Relaxed surfaces of Tm6CoBi2 (P-62m)

Miller indices refer to the conventional cell with roughly a = 8.2 Å, c = 4.1 Å. A slab's termination, or an adsorbate's site, needn't be the most stable one. Unless it was free, the lattice is the bulk crystal's, which may come from another functional.

A (10-10) slab (4 Bi, 2 Co and 12 Tm atoms, net moment 4.3 μB), relaxed in r2SCAN:
18
Lattice="4.0852 0 0 0 8.1892 0 0 0 27.925" pbc="T T F"
Tm 0 5.829 7.909
Bi 2.043 8.169 8.149
Tm 2.043 3.051 8.617
Co 0 4.064 10.077
Tm 0 0.837 10.446
Tm 2.043 5.94 10.474
Tm 2.043 3.187 11.955
Bi 2.043 0.021 12.81
Tm 0 5.757 13.266
Tm 0 1.663 14.659
Bi 2.043 4.116 15.115
Tm 2.043 7.282 15.97
Tm 2.043 1.845 17.451
Tm 0 4.931 17.479
Co 0 8.159 17.848
Tm 2.043 7.146 19.308
Bi 2.043 4.075 19.776
Tm 0 1.734 20.016

A (11-20) slab (6 Bi, 3 Co and 18 Tm atoms, net moment 7.6 μB), relaxed in r2SCAN with the first 9 atoms held:
27
Lattice="4.0852 0 0 0 14.1842 0 0 0 26.3588" pbc="T T F"
Tm 2.043 7.092 11.745
Tm 0 4.326 12.06
Tm 0 9.859 12.06
Tm 0 0 12.757
Bi 2.043 2.364 13.658
Co 0 7.092 13.658
Bi 2.043 11.82 13.658
Tm 2.043 5.435 14.614
Tm 2.043 8.749 14.614
Tm 2.043 0 7.532
Tm 0 2.675 8.19
Tm 0 11.509 8.19
Tm 0 7.092 9.085
Co 0 0 9.301
Bi 2.043 4.78 9.438
Bi 2.043 9.405 9.438
Tm 2.043 1.605 10.489
Tm 2.043 12.579 10.489
Tm 2.043 0 15.877
Tm 0 2.769 16.12
Tm 0 11.415 16.12
Tm 0 7.092 16.919
Co 0 0 17.612
Bi 2.043 4.681 17.726
Bi 2.043 9.503 17.726
Tm 2.043 1.643 18.696
Tm 2.043 12.541 18.696

A (21-30) slab (8 Bi, 4 Co and 24 Tm atoms, net moment 8.1 μB), relaxed in r2SCAN with the first 12 atoms held:
36
Lattice="4.0852 0 0 0 21.6667 0 0 0 26.6853" pbc="T T F"
Tm 0 20.196 11.376
Bi 2.043 6.19 11.528
Co 0 1.548 12.422
Tm 0 16.08 12.878
Tm 2.043 3.355 13.048
Tm 0 11.7 13.011
Tm 2.043 8.924 13.224
Bi 2.043 18.571 13.315
Tm 2.043 0.101 13.674
Tm 0 6.267 14.057
Bi 2.043 13.929 14.209
Co 0 9.286 15.102
Tm 2.043 15.184 7.758
Tm 0 18.072 7.943
Tm 0 12.602 8.83
Bi 2.043 20.158 8.923
Co 0 15.293 9.513
Tm 2.043 17.197 10.356
Tm 2.043 1.179 10.515
Bi 2.043 10.768 10.521
Tm 0 3.952 10.633
Tm 0 8.404 10.647
Tm 2.043 14.075 10.956
Tm 0 2.175 15.67
Tm 2.043 11.102 15.696
Tm 0 19.461 15.689
Tm 2.043 16.71 15.94
Bi 2.043 4.656 15.96
Tm 2.043 7.85 16.406
Tm 0 14.025 16.672
Bi 2.043 0.006 16.866
Co 0 17.262 17.583
Tm 0 10.269 18.107
Tm 2.043 18.939 18.424
Bi 2.043 12.59 18.658
Tm 2.043 15.719 18.962

A (0001) slab (6 Bi, 3 Co and 18 Tm atoms, net moment 7.8 μB), relaxed in r2SCAN with the first 9 atoms held:
27
Lattice="8.1892 0 0 -4.0946 7.0921 0 0 0 25.5131" pbc="T T F"
Tm 6.276 0 11.735
Tm 0.957 1.657 11.735
Bi 4.095 2.364 11.735
Bi 0 4.728 11.735
Tm -3.138 5.435 11.735
Co 0 0 13.778
Tm 3.194 0 13.778
Tm -1.597 2.766 13.778
Tm 2.497 4.326 13.778
Bi 4.095 2.364 7.606
Bi 0 4.728 7.606
Tm 6.144 0 7.792
Tm 1.023 1.771 7.792
Tm -3.072 5.321 7.792
Co 0 0 9.586
Tm 3.232 0 9.723
Tm -1.616 2.799 9.723
Tm 2.479 4.294 9.723
Tm 6.173 0 15.547
Tm 1.008 1.746 15.547
Tm -3.086 5.346 15.547
Bi 4.095 2.364 16.233
Bi 0 4.728 16.233
Co 0 0 17.139
Tm 2.421 0 17.94
Tm -1.21 2.096 17.94
Tm 2.884 4.996 17.94
